Relaxed structures: Fr2TiCl6

In Fr2TiCl6, a fraction x of the Fr atoms was replaced by Cs. Every composition used one cell of 9 atoms with 2 of these sites, and the atoms and the lattice relaxed.

Fr2TiCl6 (Fm-3m), relaxed in r2SCAN (our DFT code):
{"group": "Fm-3m", "cell": {"a": 10.517}, "sites": [["Cl", "24e", 0, 0, 0.2241], ["Fr", "8c", 0.25, 0.25, 0.25], ["Ti", "4a", 0, 0, 0]]}

Fr2TiCl6 (Fm-3m), relaxed in PBEsol (our DFT code):
{"group": "Fm-3m", "cell": {"a": 10.349}, "sites": [["Cl", "24e", 0, 0, 0.2263], ["Fr", "8c", 0.25, 0.25, 0.25], ["Ti", "4a", 0, 0, 0]]}

Fr2TiCl6 (Fm-3m), relaxed in BEEF-vdW (VASP):
{"group": "Fm-3m", "cell": {"a": 10.794}, "sites": [["Cl", "24e", 0, 0, 0.2204], ["Fr", "8c", 0.25, 0.25, 0.25], ["Ti", "4a", 0, 0, 0]]}

Fr2TiCl6 (Fm-3m), relaxed in optB86b-vdW (VASP):
{"group": "Fm-3m", "cell": {"a": 10.29}, "sites": [["Cl", "24e", 0, 0, 0.2294], ["Fr", "8c", 0.25, 0.25, 0.25], ["Ti", "4a", 0, 0, 0]]}

Fr2TiCl6 (Fm-3m), relaxed in r2SCAN+D3(BJ) (our DFT code):
{"group": "Fm-3m", "cell": {"a": 10.375}, "sites": [["Cl", "24e", 0, 0, 0.227], ["Fr", "8c", 0.25, 0.25, 0.25], ["Ti", "4a", 0, 0, 0]]}

FrCsTiCl6 (F-43m), relaxed in BEEF-vdW (VASP):
{"group": "F-43m", "cell": {"a": 10.709}, "sites": [["Cl", "24f", 0, 0, 0.2222], ["Cs", "4d", 0.25, 0.25, 0.75], ["Fr", "4c", 0.25, 0.25, 0.25], ["Ti", "4a", 0, 0, 0]]}

FrCsTiCl6 (F-43m), relaxed in optB86b-vdW (VASP):
{"group": "F-43m", "cell": {"a": 10.22}, "sites": [["Cl", "24f", 0, 0, 0.2309], ["Cs", "4d", 0.25, 0.25, 0.75], ["Fr", "4c", 0.25, 0.25, 0.25], ["Ti", "4a", 0, 0, 0]]}

FrCsTiCl6 (F-43m), relaxed in r2SCAN+D3(BJ) (our DFT code):
{"group": "F-43m", "cell": {"a": 10.292}, "sites": [["Cl", "24f", 0, 0, 0.2287], ["Cs", "4d", 0.25, 0.25, 0.75], ["Fr", "4c", 0.25, 0.25, 0.25], ["Ti", "4a", 0, 0, 0]]}

Cs2TiCl6 (Fm-3m), relaxed in r2SCAN (our DFT code):
{"group": "Fm-3m", "cell": {"a": 10.343}, "sites": [["Cl", "24e", 0, 0, 0.2278], ["Cs", "8c", 0.25, 0.25, 0.25], ["Ti", "4a", 0, 0, 0]]}

Cs2TiCl6 (Fm-3m), relaxed in BEEF-vdW (VASP):
{"group": "Fm-3m", "cell": {"a": 10.63}, "sites": [["Cl", "24e", 0, 0, 0.2237], ["Cs", "8c", 0.25, 0.25, 0.25], ["Ti", "4a", 0, 0, 0]]}

Cs2TiCl6 (Fm-3m), relaxed in r2SCAN+D3(BJ) (our DFT code):
{"group": "Fm-3m", "cell": {"a": 10.203}, "sites": [["Cl", "24e", 0, 0, 0.2306], ["Cs", "8c", 0.25, 0.25, 0.25], ["Ti", "4a", 0, 0, 0]]}
